Relaxed crystal structures

TiP (P-6m2), relaxed in r2SCAN:
{"group": "P-6m2", "cell": {"a": 3.37, "c": 3.219}, "sites": [["Ti", "1a", 0, 0, 0], ["P", "1d", "1/3", "2/3", 0.5]]}

TiNiBe2 (Fm-3m), relaxed in r2SCAN:
{"group": "Fm-3m", "cell": {"a": 5.493}, "sites": [["Ti", "4a", 0, 0, 0], ["Ni", "4b", 0.5, 0.5, 0.5], ["Be", "8c", 0.25, 0.25, 0.25]]}

TiNiBe2 (P4/mmm), relaxed in r2SCAN:
{"group": "P4/mmm", "cell": {"a": 2.701, "c": 5.869}, "sites": [["Ti", "1a", 0, 0, 0], ["Ni", "1b", 0, 0, 0.5], ["Be", "2h", 0.5, 0.5, 0.3023]]}

TiFeAl2 (P4/mmm), relaxed in r2SCAN:
{"group": "P4/mmm", "cell": {"a": 2.903, "c": 6.713}, "sites": [["Ti", "1a", 0, 0, 0], ["Fe", "1b", 0, 0, 0.5], ["Al", "2h", 0.5, 0.5, 0.2934]]}

TiCoBeAl (F-43m), relaxed in r2SCAN:
{"group": "F-43m", "cell": {"a": 5.743}, "sites": [["Ti", "4a", 0, 0, 0], ["Al", "4b", 0.5, 0.5, 0.5], ["Co", "4c", 0.25, 0.25, 0.25], ["Be", "4d", 0.75, 0.75, 0.75]]}
